Relaxed surfaces of TaAl3Co4 (I4/mmm)

Miller indices refer to the conventional cell with roughly a = 4.1 Å, c = 11.6 Å. A slab's termination, or an adsorbate's site, needn't be the most stable one. Unless it was free, the lattice is the bulk crystal's, which may come from another functional.

A (100) slab (15 Al, 20 Co and 5 Ta atoms, net moment 13.7 μB), relaxed in r2SCAN:
40
Lattice="4.0999 0 0 0 11.6098 0 0 0 23.0998" pbc="T T F"
Ta 0 0 7.443
Al 0 2.906 7.425
Al 0 5.805 7.437
Al 0 8.704 7.425
Co 2.05 1.495 7.535
Co 2.05 4.315 7.492
Co 2.05 7.295 7.492
Co 2.05 10.115 7.535
Al 2.05 0 9.487
Co 0 1.435 9.48
Al 2.05 2.881 9.522
Co 0 4.32 9.503
Ta 2.05 5.805 9.46
Co 0 7.29 9.503
Al 2.05 8.729 9.522
Co 0 10.175 9.48
Ta 0 0 11.55
Co 2.05 1.461 11.55
Al 0 2.928 11.55
Co 2.05 4.336 11.55
Al 0 5.805 11.55
Co 2.05 7.274 11.55
Al 0 8.682 11.55
Co 2.05 10.149 11.55
Al 2.05 0 13.613
Co 0 1.435 13.62
Al 2.05 2.881 13.578
Co 0 4.32 13.597
Ta 2.05 5.805 13.639
Co 0 7.29 13.597
Al 2.05 8.729 13.578
Co 0 10.175 13.62
Co 2.05 1.495 15.565
Co 2.05 4.315 15.608
Co 2.05 7.295 15.608
Co 2.05 10.115 15.565
Ta 0 0 15.656
Al 0 2.906 15.675
Al 0 5.805 15.662
Al 0 8.704 15.675

A (114) slab (18 Al, 24 Co and 6 Ta atoms, net moment 15.3 μB), relaxed in r2SCAN:
48
Lattice="5.7982 0 0 2.8991 8.2046 0 0 0 25.1957" pbc="T T F"
Al 2.899 2.077 7.394
Co 1.445 0.02 7.512
Co 4.353 0.02 7.512
Ta 5.798 2.102 7.457
Al 5.798 6.1 7.461
Al 2.899 6.2 7.486
Co 1.477 4.115 7.552
Co 4.321 4.115 7.552
Ta 2.899 0.017 9.498
Al 5.798 0.017 9.513
Co 1.426 2.077 9.507
Co 4.372 2.077 9.507
Al 2.899 4.085 9.519
Al 5.798 4.135 9.53
Co 4.344 6.148 9.53
Co 7.252 6.148 9.53
Co 1.449 0.031 11.584
Co 4.349 0.031 11.584
Al 5.798 2.042 11.552
Al 2.899 2.08 11.589
Co 1.447 4.095 11.554
Co 4.351 4.095 11.554
Ta 2.899 6.17 11.575
Al 5.798 6.173 11.578
Al 5.798 0.036 13.644
Co 1.449 2.046 13.612
Co 4.349 2.046 13.612
Al 2.899 4.109 13.618
Ta 5.798 4.112 13.62
Co 4.346 6.187 13.642
Co 7.251 6.187 13.642
Al 5.798 8.202 13.606
Co 1.426 0 15.689
Co 4.372 0 15.689
Ta 2.899 2.061 15.698
Al 5.798 2.06 15.683
Co 4.353 4.134 15.665
Co 7.243 4.134 15.665
Al 2.899 6.147 15.666
Al 5.798 6.197 15.676
Co 4.376 6.167 17.644
Co 7.22 6.167 17.644
Co 1.445 2.057 17.684
Co 4.353 2.057 17.684
Al 5.798 4.082 17.71
Al 2.899 4.182 17.735
Ta 2.899 8.18 17.739
Al 2.899 0.001 17.802

A (101) slab (18 Al, 24 Co and 6 Ta atoms, net moment 16.2 μB), relaxed in r2SCAN:
48
Lattice="4.0999 0 0 0 12.3125 0 0 0 26.4978" pbc="T T F"
Al 0 5.486 7.55
Co 2.05 6.891 8.018
Co 0 0.921 8.122
Al 2.05 2.171 8.394
Al 0 8.199 8.403
Co 0 3.393 8.996
Co 2.05 9.471 8.952
Ta 2.05 4.8 9.312
Ta 0 10.925 9.326
Co 2.05 0.02 9.743
Co 0 6.197 9.925
Al 0 1.396 10.444
Al 2.05 7.537 10.393
Co 2.05 2.726 10.849
Co 0 8.883 10.836
Al 0 4.122 11.322
Al 2.05 10.273 11.277
Co 0 11.629 11.74
Co 2.05 5.481 11.788
Al 2.05 0.655 12.258
Al 0 6.817 12.299
Co 0 2.037 12.778
Co 2.05 8.205 12.76
Ta 0 9.582 13.242
Ta 2.05 3.425 13.255
Co 0 4.802 13.738
Co 2.05 10.971 13.72
Al 0 0.04 14.239
Al 2.05 6.191 14.199
Co 0 7.526 14.71
Co 2.05 1.379 14.758
Al 0 2.735 15.221
Al 2.05 8.886 15.176
Co 0 10.282 15.649
Co 2.05 4.124 15.662
Al 0 5.471 16.105
Al 2.05 11.612 16.053
Co 2.05 6.811 16.572
Co 0 0.676 16.755
Ta 2.05 2.083 17.172
Ta 0 8.208 17.186
Co 0 3.536 17.546
Co 2.05 9.614 17.502
Al 2.05 4.809 18.095
Al 0 10.837 18.104
Co 2.05 12.087 18.376
Co 0 6.117 18.48
Al 2.05 7.521 18.948

A (116) slab (21 Al, 28 Co and 7 Ta atoms, net moment 19.1 μB), relaxed in r2SCAN with the first 21 atoms held:
56
Lattice="5.7982 0 0 0 10.4565 0 0 0 25.8045" pbc="T T F"
Al 2.899 0.027 10.716
Co 1.45 2.011 11.077
Co 4.349 2.011 11.077
Al 0 4.034 11.497
Ta 2.899 4.034 11.497
Co 1.45 6.057 11.917
Co 4.349 6.057 11.917
Al 2.899 8.041 12.278
Al 0 8.072 12.325
Co 1.45 10.056 12.687
Co 4.349 10.056 12.687
Ta 0 1.623 13.106
Al 2.899 1.623 13.106
Co 1.45 3.645 13.526
Co 4.349 3.645 13.526
Al 0 5.629 13.888
Al 2.899 5.661 13.935
Co 1.45 7.645 14.296
Co 4.349 7.645 14.296
Al 0 9.668 14.716
Ta 2.899 9.668 14.716
Al 0 4.977 7.535
Al 2.899 5.005 7.565
Co 1.448 6.892 7.953
Co 4.35 6.892 7.953
Al 0 8.892 8.201
Ta 2.899 8.922 8.271
Co 1.418 0.384 8.757
Co 4.38 0.384 8.757
Al 2.899 2.342 9.032
Al 0 2.404 9.093
Co 1.453 4.37 9.428
Co 4.345 4.37 9.428
Ta 0 6.469 9.904
Al 2.899 6.461 9.903
Co 1.469 8.485 10.288
Co 4.329 8.485 10.288
Al 0 10.439 10.692
Co 1.442 1.237 15.111
Co 4.356 1.237 15.111
Al 2.899 3.197 15.492
Al 0 3.253 15.52
Co 1.477 5.211 15.894
Co 4.321 5.211 15.894
Ta 0 7.255 16.343
Al 2.899 7.27 16.345
Co 1.441 9.276 16.739
Co 4.358 9.276 16.739
Al 0 0.808 17.103
Al 2.899 0.888 17.133
Co 1.423 2.84 17.438
Co 4.375 2.84 17.438
Al 0 4.786 17.948
Ta 2.899 4.813 17.878
Co 1.401 6.802 18.265
Co 4.397 6.802 18.265
